Relaxed crystal structures

Pr5Ru2O12 (C2/m), relaxed in r2SCAN:
{"group": "C2/m", "cell": {"a": 12.855, "b": 5.999, "c": 7.698, "beta": 107.41}, "sites": [["Pr", "2a", 0, 0, 0], ["Pr", "4i", 0.3068, 0, 0.1434], ["Pr", "4i", 0.3088, 0, 0.6664], ["Ru", "4h", 0, 0.2353, 0.5], ["O", "4i", 0.0009, 0, 0.6825], ["O", "4i", 0.5, 0, 0.3329], ["O", "8j", 0.1547, 0.2506, 0.0778], ["O", "8j", 0.1575, 0.2543, 0.5775]]}

Pr2Tc2O7 (Fd-3m), relaxed in r2SCAN:
{"group": "Fd-3m", "origin": 2, "cell": {"a": 10.506}, "sites": [["Pr", "16d", 0.5, 0.5, 0.5], ["Tc", "16c", 0, 0, 0], ["O", "48f", 0.3286, 0.125, 0.125], ["O", "8b", 0.375, 0.375, 0.375]]}

PrRuTcO6 (P312), relaxed in r2SCAN:
{"group": "P312", "cell": {"a": 5.231, "c": 5.07}, "sites": [["Pr", "1a", 0, 0, 0], ["Tc", "1d", "1/3", "2/3", 0.5], ["Ru", "1f", "2/3", "1/3", 0.5], ["O", "6l", 0.3715, 0.0038, 0.2886]]}

BaRu2O6 (P-31m), relaxed in r2SCAN:
{"group": "P-31m", "cell": {"a": 5.176, "c": 5.842}, "sites": [["Ba", "1a", 0, 0, 0], ["Ru", "2d", "1/3", "2/3", 0.5], ["O", "6k", 0.3747, 0, 0.3141]]}

KRuO3 (R-3), relaxed in r2SCAN:
{"group": "R-3", "cell": {"a": 5.262, "c": 18.16}, "sites": [["K", "6c", 0, 0, 0.3547], ["Ru", "6c", 0, 0, 0.1638], ["O", "18f", 0.3304, 0.0502, 0.227]]}

RaRu2O6 (P-31m), relaxed in r2SCAN:
{"group": "P-31m", "cell": {"a": 5.189, "c": 6.022}, "sites": [["Ra", "1a", 0, 0, 0], ["Ru", "2d", "1/3", "2/3", 0.5], ["O", "6k", 0.377, 0, 0.319]]}

Pr2Tc3O9 (P-3c1), relaxed in r2SCAN:
{"group": "P-3c1", "cell": {"a": 5.576, "c": 13.313}, "sites": [["Pr", "4d", "1/3", "2/3", 0.9117], ["Tc", "2b", 0, 0, 0], ["Tc", "4d", "1/3", "2/3", 0.6699], ["O", "6f", 0.5557, 0, 0.25], ["O", "12g", 0.2466, 0.351, 0.5745]]}

BaRu2O6 (P-31m), relaxed in HSE06:
{"group": "P-31m", "cell": {"a": 5.208, "c": 5.679}, "sites": [["Ba", "1a", 0, 0, 0], ["Ru", "2d", "1/3", "2/3", 0.5], ["O", "6k", 0.3839, 0, 0.3145]]}

KRuO3 (Pn-3), relaxed in r2SCAN:
{"group": "Pn-3", "origin": 2, "cell": {"a": 9.453}, "sites": [["K", "4b", 0, 0, 0], ["K", "8e", 0.4055, 0.4055, 0.4055], ["Ru", "12g", 0.4059, 0.75, 0.25], ["O", "12f", 0.6109, 0.25, 0.25], ["O", "24h", 0.6023, 0.2539, 0.5441]]}

BaRu2O6 (P63/mcm), relaxed in r2SCAN:
{"group": "P6_3/mcm", "cell": {"a": 5.246, "c": 11.251}, "sites": [["Ba", "2a", 0, 0, 0.25], ["Ru", "4d", "1/3", "2/3", 0], ["O", "12k", 0.3847, 0, 0.094]]}

BaRu2O6 (P63/mmc), relaxed in r2SCAN:
{"group": "P6_3/mmc", "cell": {"a": 5.728, "c": 9.1}, "sites": [["Ba", "2a", 0, 0, 0], ["Ru", "4f", "1/3", "2/3", 0.6054], ["O", "6g", 0.5, 0, 0], ["O", "6h", 0.8124, 0.6248, 0.25]]}
